Relaxed structures: GaAs0.75Sb0.25/In0.125Al0.625Ga0.25As on GaAs(001)

Each layer is strained to the substrate's lattice, and an alloy is one quasirandom cell.

Bulk In0.125Al0.625Ga0.25As, strained in its (001) plane (10 Al, 16 As, 4 Ga and 2 In atoms), relaxed in r2SCAN+rVV10:
32
Lattice="7.9917 0 0 0 7.9917 0 0 0 11.5451" pbc="T T T"
In 7.98 0.021 0.744
Ga 4.012 3.981 0.748
Al 7.977 3.975 0.738
Ga 4.013 0.016 0.751
As 1.995 3.997 2.165
As 5.999 3.983 2.189
As 2.092 0.001 2.252
As 5.904 0.007 2.276
Al 2.016 2.016 3.628
Al 5.979 2.013 3.631
Al 2.014 5.978 3.63
Al 5.978 5.975 3.634
As 7.981 1.998 5.027
As 0 5.992 5.048
As 4.009 2.016 5.052
As 3.996 5.98 5.072
Ga 4.011 0.013 6.471
Al 7.974 0.011 6.466
Al 4.011 3.987 6.478
Al 7.972 3.983 6.469
As 2.004 3.896 7.829
As 5.993 0.002 7.936
As 1.996 0.095 7.85
As 5.98 3.993 7.918
Al 2.019 2.01 9.357
Al 5.977 2.011 9.363
In 2.016 5.981 9.352
Ga 5.97 5.982 9.358
As 0.005 2.094 10.733
As 3.998 1.997 10.828
As 7.896 5.9 10.822
As 4.083 5.997 10.907

A superlattice of the two layers (15 Al, 42 As, 30 Ga, 3 In and 6 Sb atoms), relaxed in r2SCAN:
96
Lattice="7.9917 0 0 0 7.9917 0 0 0 34.9201" pbc="T T T"
Ga 0.073 3.972 0.64
Ga 7.99 0.024 0.726
Ga 3.916 4.001 0.736
Ga 4 7.99 0.775
As 1.978 0.018 2.159
As 6.019 0.03 2.205
As 1.961 3.975 2.163
Sb 6.025 3.987 2.218
Ga 1.924 5.995 3.53
Ga 1.989 1.993 3.619
Ga 6.109 6.098 3.688
Ga 6.001 1.918 3.769
As 0.054 1.98 5.124
As 3.942 1.979 5.119
As 0.077 6.012 5.117
Sb 3.96 6.004 5.112
Ga 0.089 3.995 6.535
Ga 0.106 0 6.557
Ga 3.886 0.084 6.634
Ga 3.906 3.902 6.617
As 1.975 0.013 8.099
Sb 6.01 0.012 8.104
As 1.978 3.98 8.097
Sb 6.012 3.981 8.112
Ga 1.979 1.98 9.534
Ga 1.993 6.009 9.518
Ga 6.011 1.992 9.737
Ga 5.994 5.996 9.718
As 0.061 1.979 11.046
As 3.938 1.972 11.029
As 0.056 6.012 11.05
As 3.936 6.02 11.032
Ga 0.109 3.981 12.418
Ga 3.88 3.995 12.391
Ga 0.032 0.018 12.504
Ga 3.968 0.001 12.513
As 6.006 0.026 13.921
As 2.006 3.973 13.925
Sb 5.978 3.981 13.884
As 1.991 0.016 13.964
Ga 1.945 5.977 15.316
Ga 2.016 2.007 15.408
Ga 6.066 6.074 15.375
Ga 5.967 1.933 15.464
As 0.01 2.071 16.806
As 0.024 5.912 16.796
As 3.978 1.976 16.918
Sb 3.986 6.013 16.899
Al 0.002 3.991 18.305
In 0.026 7.986 18.344
Ga 3.997 3.913 18.406
Ga 3.966 0.08 18.45
As 1.971 3.98 19.802
As 6.023 3.987 19.788
As 2.061 0.016 19.942
As 5.927 0.005 19.881
Al 6.003 2.014 21.24
Al 5.98 5.974 21.248
Al 1.988 2.028 21.296
Al 2.01 5.965 21.268
As 4.021 2.021 22.663
As 7.965 2.003 22.686
As 4.001 5.976 22.693
As 7.984 5.988 22.678
Ga 4.015 0.016 24.089
Al 7.97 0.005 24.101
Al 4.016 3.985 24.102
Al 7.966 3.99 24.11
As 1.998 0.094 25.475
As 2.007 3.898 25.456
As 5.991 0 25.567
As 5.976 3.995 25.55
Al 2.019 2.011 26.983
Al 5.978 2.012 26.988
In 2.016 5.982 26.986
Ga 5.97 5.98 26.99
As 4.001 2.001 28.449
As 0.002 2.098 28.361
As 7.892 5.899 28.459
As 4.087 5.994 28.536
Ga 4.028 0.018 29.912
In 7.966 0.027 29.92
Ga 4.014 3.98 29.924
Al 7.975 3.973 29.921
As 1.999 3.998 31.341
As 2.101 -0.001 31.391
As 5.995 3.976 31.377
As 5.895 0.014 31.469
Al 2.035 1.996 32.774
Al 5.963 2.017 32.839
Al 2.021 5.997 32.785
Al 5.973 5.971 32.817
As 0.023 1.976 34.162
As 0.014 6.013 34.197
As 3.983 5.993 34.248
As 3.977 2.002 34.261
